Relaxed crystal structures

TlCu3ZnS3 (Pmm2), relaxed in r2SCAN:
{"group": "Pmm2", "cell": {"a": 3.915, "b": 3.884, "c": 9.617}, "sites": [["Tl", "1a", 0, 0, 0], ["Zn", "1b", 0, 0.5, 0.3725], ["Cu", "1c", 0.5, 0, 0.3703], ["Cu", "1b", 0, 0.5, 0.706], ["Cu", "1c", 0.5, 0, 0.6882], ["S", "1a", 0, 0, 0.5257], ["S", "1d", 0.5, 0.5, 0.2362], ["S", "1d", 0.5, 0.5, 0.8186]]}

Cu2ZnAs2S3 (Amm2), relaxed in r2SCAN:
{"group": "Amm2", "cell": {"a": 3.803, "b": 7.577, "c": 10.783}, "sites": [["As", "2a", 0, 0, 0], ["As", "2b", 0.5, 0, 0.1492], ["Cu", "4e", 0.5, 0.2731, 0.2495], ["S", "4d", 0, 0.2595, 0.3678], ["Zn", "2a", 0, 0, 0.4999], ["S", "2b", 0.5, 0, 0.6144]]}

CuZnAuS2 (R3m), relaxed in r2SCAN:
{"group": "R3m", "cell": {"a": 3.852, "c": 23.204}, "sites": [["Zn", "3a", 0, 0, 0], ["S", "3a", 0, 0, 0.1024], ["Au", "3a", 0, 0, 0.2032], ["S", "3a", 0, 0, 0.3025], ["Cu", "3a", 0, 0, 0.4508]]}

ZnAu2GeS4 (I-4), relaxed in r2SCAN:
{"group": "I-4", "cell": {"a": 5.672, "c": 11.688}, "sites": [["Zn", "2a", 0, 0, 0], ["Ge", "2d", 0, 0.5, 0.75], ["Au", "4e", 0, 0, 0.3829], ["S", "8g", 0.234, 0.1947, 0.1418]]}

Cu4ZnS3 (C2), relaxed in r2SCAN:
{"group": "C2", "cell": {"a": 5.665, "b": 5.487, "c": 8.554, "beta": 106.02}, "sites": [["S", "2a", 0, 0, 0], ["Zn", "2b", 0, 0.8132, 0.5], ["Cu", "4c", 0.2081, 0.3402, 0.1084], ["Cu", "4c", 0.8368, 0.3924, 0.2163], ["S", "4c", 0.1966, 0.5721, 0.3396]]}

Cu4ZnS3 (C2), relaxed in r2SCANh:
{"group": "C2", "cell": {"a": 5.643, "b": 5.477, "c": 8.658, "beta": 106.38}, "sites": [["S", "2a", 0, 0, 0], ["Zn", "2b", 0, 0.805, 0.5], ["Cu", "4c", 0.2104, 0.3404, 0.1101], ["Cu", "4c", 0.8304, 0.3772, 0.2159], ["S", "4c", 0.1915, 0.5597, 0.3409]]}

ZnMoS4 (I-4), relaxed in r2SCAN:
{"group": "I-4", "cell": {"a": 5.435, "c": 10.043}, "sites": [["Zn", "2a", 0, 0, 0], ["Mo", "2d", 0, 0.5, 0.75], ["S", "8g", 0.2663, 0.2401, 0.1279]]}
